Relaxed surfaces of Ge5Se5P12 (Pm)

Miller indices refer to the conventional cell with roughly a = 4.5 Å, b = 19.6 Å, c = 11.1 Å, beta = 90.0°. A slab's termination, or an adsorbate's site, needn't be the most stable one. Unless it was free, the lattice is the bulk crystal's, which may come from another functional.

A (001) slab (10 Ge, 24 P and 10 Se atoms), relaxed in r2SCAN+rVV10 with the first 22 atoms held:
44
Lattice="4.4562 0 0 0 19.5763 0 0 0 21.8419" pbc="T T F"
P 3.867 0 9.089
P 0.901 1.621 9.091
P 3.905 3.271 9.088
P 0.963 4.873 9.082
P 3.975 6.53 9.09
P 1.02 8.146 9.077
P 4.008 9.788 9.094
P 1.02 11.43 9.077
P 3.975 13.046 9.09
P 0.963 14.703 9.082
P 3.905 16.305 9.088
P 0.901 17.955 9.091
Ge 3.988 0 12.289
Ge 3.949 3.923 12.299
Ge 3.874 7.841 12.291
Ge 3.874 11.735 12.291
Ge 3.949 15.654 12.299
Se 2.28 1.952 12.385
Se 2.21 5.864 12.399
Se 2.161 9.788 12.419
Se 2.21 13.712 12.399
Se 2.28 17.624 12.385
P 3.119 0 6.967
P 1.657 1.634 6.969
P 3.149 3.247 6.969
P 1.709 4.9 6.964
P 3.209 6.51 6.976
P 1.76 8.16 6.962
P 3.238 9.788 6.983
P 1.76 11.416 6.962
P 3.209 13.066 6.976
P 1.709 14.676 6.964
P 3.149 16.33 6.969
P 1.657 17.942 6.969
Se 0.069 0 14.772
Se 0.036 3.906 14.773
Se 4.434 7.824 14.756
Se 4.434 11.752 14.756
Se 0.036 15.671 14.773
Ge 1.766 1.961 14.861
Ge 1.71 5.883 14.867
Ge 1.67 9.788 14.881
Ge 1.71 13.693 14.867
Ge 1.766 17.615 14.861
